Relaxed structures: P6/mmm SrPd5(0001) on Fm-3m Au(111)

4 cells of SrPd5(0001) on 13 of Au(111), with [2-1-10] along [3-41]; the film is strained by −2.7% and −2.7% in the plane and +2.5% along its normal. The learned potential PET-MAD placed the film on the substrate, for up to three pairs of terminations. DFT then relaxed up to 6 Å on each side of the interface, with the rest of the substrate held and the rest of the film rigid, and the same atoms of each slab alone.

The interface (65 Au, 60 Pd and 12 Sr atoms), relaxed in r2SCAN+rVV10:
137
Lattice="-2.9074 10.0714 0 -7.2684 -7.5535 0 0 0 36" pbc="T T F"
Au -7.267 -5.878 6.505
Au -5.813 -3.36 6.505
Au -7.267 -0.842 6.505
Au -4.359 -0.842 6.505
Au -1.452 -0.842 6.505
Au -8.721 1.676 6.505
Au -5.813 1.676 6.505
Au -2.906 1.676 6.505
Au -7.267 4.194 6.505
Au -4.359 4.194 6.505
Au -1.452 4.194 6.505
Au -5.813 6.711 6.505
Au -2.906 6.711 6.505
Au -5.814 -5.04 8.933
Au -7.268 -2.522 8.933
Au -4.361 -2.522 8.933
Au -8.722 -0.004 8.933
Au -5.814 -0.004 8.933
Au -2.907 -0.004 8.933
Au -7.268 2.514 8.933
Au -4.361 2.514 8.933
Au -1.454 2.514 8.933
Au -5.814 5.032 8.933
Au -2.907 5.032 8.933
Au -4.361 7.549 8.933
Au -2.907 10.067 8.933
Au -7.268 -4.196 11.304
Au -4.361 -4.196 11.304
Au -8.722 -1.679 11.304
Au -5.815 -1.679 11.304
Au -2.907 -1.679 11.304
Au -7.268 0.839 11.304
Au -4.361 0.839 11.304
Au -1.454 0.839 11.304
Au -8.722 3.357 11.304
Au -5.815 3.357 11.304
Au -2.907 3.357 11.304
Au -4.361 5.875 11.304
Au -2.907 8.393 11.304
Au -7.249 -5.923 13.659
Au -5.816 -3.37 13.657
Au -1.494 -0.859 13.656
Au -7.283 -0.831 13.698
Au -4.408 -0.824 13.655
Au -8.707 1.67 13.699
Au -5.8 1.737 13.656
Au -2.898 1.683 13.663
Au -7.243 4.206 13.659
Au -4.315 4.243 13.656
Au -1.404 4.172 13.657
Au -5.821 6.73 13.659
Au -2.89 6.739 13.7
Au -5.793 -5.098 16.025
Au -4.439 -2.498 16.027
Au -3.098 -0.026 16.034
Au -5.884 0.216 16.003
Au -1.333 2.367 16.043
Au -4.274 2.695 16.026
Au -2.693 5.002 16.004
Au -5.762 5.091 16.03
Au -3.052 9.907 16.005
Au -7.176 -2.549 16.071
Au -8.72 0.006 16.121
Au -7.279 2.631 16.072
Au -4.446 7.489 16.081
Pd -6.014 -3.768 18.334
Pd -3.199 -2.989 18.338
Pd -8.402 -1.702 18.334
Pd -5.58 -1.125 18.27
Pd -1.818 0.525 18.277
Pd -7.427 1.162 18.334
Pd -4.502 1.323 18.271
Pd -2.464 3.234 18.273
Pd -9.344 3.322 18.273
Pd -6.843 4.275 18.331
Pd -4.014 5.409 18.275
Pd -3.103 8.147 18.339
Pd -2.932 1.686 20.448
Pd -4.389 -4.189 20.451
Pd -6.636 -2.117 20.463
Pd -0.653 -0.384 20.478
Pd -5.864 0.759 20.474
Pd -7.951 2.904 20.462
Pd -2.261 4.699 20.474
Pd -4.366 6.811 20.465
Sr -5.087 3.753 20.744
Sr -7.338 -5.019 20.759
Sr -3.633 -1.211 20.759
Sr -8.742 0.014 20.948
Pd -5.478 -3.141 22.726
Pd -1.825 0.664 22.736
Pd -4.378 1.253 22.739
Pd -2.593 3.169 22.738
Pd -7.642 4.423 22.729
Pd -5.843 6.319 22.725
Pd -8.026 -2.526 22.758
Pd -6.201 -0.632 22.762
Pd -6.904 1.91 22.755
Pd -9.455 2.545 22.762
Pd -3.31 5.691 22.761
Pd -4.037 8.219 22.76
Sr -7.293 -5.021 24.953
Pd -4.384 -4.181 24.993
Pd -6.566 -2.084 24.992
Sr -3.659 -1.244 24.953
Pd -0.75 -0.404 24.993
Sr -8.747 0.015 24.953
Pd -5.838 0.855 24.993
Pd -2.932 1.693 24.992
Pd -8.02 2.952 24.992
Sr -5.113 3.791 24.953
Pd -2.203 4.631 24.993
Pd -4.386 6.729 24.992
Pd -5.476 -3.133 27.221
Pd -8.018 -2.503 27.222
Pd -6.201 -0.615 27.221
Pd -1.841 0.644 27.221
Pd -4.384 1.274 27.222
Pd -6.929 1.902 27.221
Pd -9.472 2.533 27.222
Pd -2.566 3.162 27.221
Pd -7.654 4.421 27.221
Pd -3.295 5.679 27.221
Pd -5.838 6.309 27.222
Pd -4.02 8.198 27.221
Sr -7.293 -5.017 29.223
Sr -3.659 -1.24 29.223
Sr -8.747 0.019 29.223
Sr -5.112 3.796 29.223
Pd -4.385 -4.177 29.484
Pd -6.565 -2.078 29.483
Pd -0.751 -0.4 29.484
Pd -5.839 0.859 29.484
Pd -2.931 1.699 29.483
Pd -8.019 2.958 29.483
Pd -2.204 4.635 29.484
Pd -4.385 6.734 29.483

The strained slab of P6/mmm SrPd5(0001) alone (60 Pd and 12 Sr atoms), relaxed in r2SCAN+rVV10:
72
Lattice="-2.9074 10.0714 0 -7.2684 -7.5535 0 0 0 25.6" pbc="T T F"
Pd -5.467 -3.123 7.232
Pd -8.015 -2.51 7.232
Pd -6.215 -0.608 7.225
Pd -1.832 0.654 7.232
Pd -4.38 1.267 7.232
Pd -6.92 1.913 7.232
Pd -9.468 2.526 7.232
Pd -2.581 3.168 7.224
Pd -7.668 4.427 7.224
Pd -3.286 5.689 7.232
Pd -5.834 6.303 7.232
Pd -4.034 8.204 7.225
Sr -7.294 -5.018 9.31
Sr -3.659 -1.241 9.311
Sr -8.747 0.018 9.312
Sr -5.113 3.795 9.312
Pd -4.387 -4.182 9.461
Pd -6.565 -2.077 9.461
Pd -0.753 -0.405 9.461
Pd -5.84 0.853 9.461
Pd -2.931 1.7 9.461
Pd -8.019 2.959 9.461
Pd -2.206 4.63 9.461
Pd -4.384 6.735 9.461
Pd -5.475 -3.129 11.668
Pd -8.019 -2.501 11.668
Pd -6.203 -0.612 11.675
Pd -1.84 0.647 11.669
Pd -4.385 1.275 11.668
Pd -6.928 1.906 11.668
Pd -9.473 2.534 11.668
Pd -2.569 3.165 11.675
Pd -7.657 4.424 11.675
Pd -3.295 5.683 11.669
Pd -5.839 6.311 11.668
Pd -4.023 8.2 11.675
Sr -7.294 -5.019 13.865
Pd -4.385 -4.179 13.905
Pd -6.567 -2.082 13.904
Sr -3.66 -1.243 13.865
Pd -0.751 -0.403 13.905
Sr -8.748 0.016 13.865
Pd -5.839 0.856 13.905
Pd -2.933 1.695 13.904
Pd -8.021 2.954 13.904
Sr -5.114 3.793 13.865
Pd -2.204 4.633 13.905
Pd -4.387 6.73 13.904
Pd -5.477 -3.132 16.133
Pd -8.019 -2.501 16.134
Pd -6.202 -0.613 16.133
Pd -1.843 0.645 16.133
Pd -4.385 1.275 16.134
Pd -6.93 1.904 16.133
Pd -9.473 2.534 16.134
Pd -2.567 3.164 16.133
Pd -7.655 4.423 16.133
Pd -3.296 5.681 16.133
Pd -5.839 6.311 16.134
Pd -4.021 8.2 16.133
Sr -7.294 -5.015 18.135
Sr -3.66 -1.238 18.135
Sr -8.748 0.021 18.135
Sr -5.113 3.797 18.135
Pd -4.386 -4.175 18.396
Pd -6.566 -2.076 18.395
Pd -0.752 -0.399 18.396
Pd -5.84 0.86 18.396
Pd -2.932 1.7 18.395
Pd -8.02 2.959 18.395
Pd -2.205 4.637 18.396
Pd -4.386 6.736 18.395

The interface (65 Au, 60 Pd and 12 Sr atoms), relaxed in r2SCAN+rVV10:
137
Lattice="-2.9074 10.0714 0 -7.2684 -7.5535 0 0 0 38.4" pbc="T T F"
Au -7.267 -5.878 7.622
Au -5.813 -3.36 7.622
Au -7.267 -0.842 7.622
Au -4.359 -0.842 7.622
Au -1.452 -0.842 7.622
Au -8.721 1.676 7.622
Au -5.813 1.676 7.622
Au -2.906 1.676 7.622
Au -7.267 4.194 7.622
Au -4.359 4.194 7.622
Au -1.452 4.194 7.622
Au -5.813 6.711 7.622
Au -2.906 6.711 7.622
Au -5.814 -5.04 10.049
Au -7.268 -2.522 10.049
Au -4.361 -2.522 10.049
Au -8.722 -0.004 10.049
Au -5.814 -0.004 10.049
Au -2.907 -0.004 10.049
Au -7.268 2.514 10.049
Au -4.361 2.514 10.049
Au -1.454 2.514 10.049
Au -5.814 5.032 10.049
Au -2.907 5.032 10.049
Au -4.361 7.549 10.049
Au -2.907 10.067 10.049
Au -7.268 -4.196 12.421
Au -4.361 -4.196 12.421
Au -8.722 -1.679 12.421
Au -5.815 -1.679 12.421
Au -2.907 -1.679 12.421
Au -7.268 0.839 12.421
Au -4.361 0.839 12.421
Au -1.454 0.839 12.421
Au -8.722 3.357 12.421
Au -5.815 3.357 12.421
Au -2.907 3.357 12.421
Au -4.361 5.875 12.421
Au -2.907 8.393 12.421
Au -7.227 -5.826 14.72
Au -1.507 -0.836 14.717
Au -8.685 1.631 14.722
Au -5.788 -3.348 14.82
Au -7.256 -0.842 14.826
Au -4.364 -0.82 14.818
Au -5.758 1.665 14.832
Au -2.874 1.749 14.78
Au -7.218 4.154 14.783
Au -4.352 4.209 14.787
Au -1.433 4.261 14.814
Au -5.851 6.695 14.825
Au -2.95 6.712 14.793
Au -0.007 -0.003 16.951
Au -2.852 0.266 17.149
Au -1.193 2.627 17.148
Au -5.614 -5.192 17.155
Au -8.912 -0.092 17.183
Au -7.335 2.293 17.168
Au -2.928 5.045 17.245
Au -4.513 7.713 17.166
Au -7.174 -2.487 17.265
Au -4.349 -2.479 17.26
Au -5.783 0.009 17.266
Au -4.322 2.587 17.261
Au -5.778 5.008 17.271
Pd -6.591 -4.427 19.486
Pd -5.735 -1.62 19.49
Pd -2.805 -0.939 19.493
Pd -7.776 0.553 19.49
Pd -2.228 2.098 19.511
Pd -7.127 3.561 19.489
Pd -4.285 4.241 19.502
Pd -3.428 7.153 19.512
Sr -10.065 2.611 19.98
Sr -8.656 -2.44 20.073
Sr -4.992 1.304 20.082
Sr -6.45 6.358 20.08
Pd -5.382 -5.58 21.798
Pd -7.927 -4.978 21.81
Pd -6.113 -3.071 21.836
Pd -4.262 -1.218 21.827
Pd -6.798 -0.544 21.832
Pd -9.331 0.087 21.816
Pd -2.448 0.666 21.819
Pd -7.537 1.986 21.813
Pd -3.197 3.195 21.842
Pd -5.727 3.867 21.842
Pd -3.881 5.727 21.833
Pd -4.605 8.238 21.821
Pd -6.458 -4.558 24.065
Pd -5.718 -1.611 24.073
Pd -2.809 -0.779 24.069
Pd -7.897 0.5 24.069
Pd -2.086 2.153 24.07
Sr -10.083 2.582 24.145
Pd -7.19 3.433 24.067
Pd -4.263 4.273 24.077
Pd -3.526 7.199 24.07
Sr -8.623 -2.452 24.168
Sr -4.994 1.331 24.169
Sr -6.448 6.362 24.168
Pd -7.9 -4.967 26.317
Pd -6.081 -3.079 26.317
Pd -4.265 -1.19 26.317
Pd -6.811 -0.562 26.315
Pd -9.353 0.069 26.317
Pd -2.447 0.698 26.317
Pd -7.535 1.957 26.317
Pd -3.177 3.215 26.315
Pd -5.719 3.845 26.317
Pd -8.265 4.473 26.315
Pd -3.901 5.734 26.317
Pd -4.631 8.25 26.315
Pd -6.442 -4.543 28.534
Pd -5.716 -1.604 28.536
Pd -2.807 -0.766 28.534
Pd -7.895 0.493 28.534
Pd -2.082 2.173 28.536
Pd -7.17 3.432 28.536
Pd -4.261 4.27 28.534
Pd -3.535 7.209 28.536
Sr -8.623 -2.443 28.597
Sr -4.989 1.333 28.597
Sr -10.077 2.592 28.597
Sr -6.443 6.369 28.597
Pd -7.9 -4.965 30.785
Pd -6.084 -3.075 30.783
Pd -4.266 -1.188 30.785
Pd -6.812 -0.558 30.782
Pd -9.354 0.071 30.785
Pd -2.45 0.702 30.783
Pd -7.538 1.961 30.783
Pd -3.178 3.219 30.782
Pd -5.72 3.848 30.785
Pd -8.265 4.478 30.782
Pd -3.904 5.738 30.783
Pd -4.631 8.255 30.782

The strained slab of P6/mmm SrPd5(0001) alone (60 Pd and 12 Sr atoms), relaxed in r2SCAN+rVV10:
72
Lattice="-2.9074 10.0714 0 -7.2684 -7.5535 0 0 0 25.6" pbc="T T F"
Pd -6.444 -4.546 7.179
Pd -5.716 -1.605 7.179
Pd -2.81 -0.77 7.179
Pd -7.897 0.489 7.179
Pd -2.082 2.172 7.178
Pd -7.17 3.431 7.179
Pd -4.263 4.266 7.179
Pd -3.536 7.208 7.178
Sr -8.625 -2.446 7.454
Sr -4.99 1.33 7.454
Sr -10.078 2.589 7.454
Sr -6.444 6.366 7.454
Pd -7.897 -4.966 9.457
Pd -6.08 -3.078 9.461
Pd -4.263 -1.189 9.457
Pd -6.807 -0.56 9.458
Pd -9.351 0.07 9.457
Pd -2.446 0.699 9.461
Pd -7.534 1.958 9.461
Pd -3.173 3.217 9.458
Pd -5.717 3.846 9.457
Pd -8.261 4.476 9.458
Pd -3.899 5.735 9.461
Pd -4.627 8.252 9.458
Pd -6.445 -4.544 11.693
Sr -8.625 -2.449 11.738
Pd -5.718 -1.612 11.693
Pd -2.811 -0.767 11.693
Pd -7.899 0.491 11.693
Sr -4.991 1.328 11.738
Pd -2.083 2.165 11.693
Sr -10.079 2.587 11.738
Pd -7.171 3.424 11.693
Pd -4.264 4.268 11.693
Sr -6.445 6.364 11.738
Pd -3.537 7.201 11.693
Pd -7.898 -4.968 13.926
Pd -6.079 -3.079 13.927
Pd -4.263 -1.191 13.926
Pd -6.809 -0.563 13.924
Pd -9.351 0.068 13.926
Pd -2.445 0.698 13.927
Pd -7.533 1.956 13.927
Pd -3.175 3.214 13.924
Pd -5.717 3.845 13.926
Pd -8.263 4.473 13.924
Pd -3.899 5.733 13.927
Pd -4.629 8.25 13.924
Pd -6.44 -4.543 16.143
Pd -5.714 -1.604 16.145
Pd -2.805 -0.767 16.143
Pd -7.893 0.492 16.143
Pd -2.08 2.172 16.145
Pd -7.168 3.431 16.145
Pd -4.259 4.269 16.143
Pd -3.533 7.208 16.145
Sr -8.621 -2.444 16.206
Sr -4.987 1.333 16.206
Sr -10.075 2.592 16.206
Sr -6.441 6.368 16.206
Pd -7.898 -4.965 18.394
Pd -6.082 -3.075 18.392
Pd -4.264 -1.188 18.394
Pd -6.81 -0.558 18.391
Pd -9.352 0.07 18.394
Pd -2.448 0.701 18.392
Pd -7.536 1.96 18.392
Pd -3.176 3.219 18.391
Pd -5.718 3.847 18.394
Pd -8.263 4.477 18.391
Pd -3.902 5.737 18.392
Pd -4.629 8.254 18.391
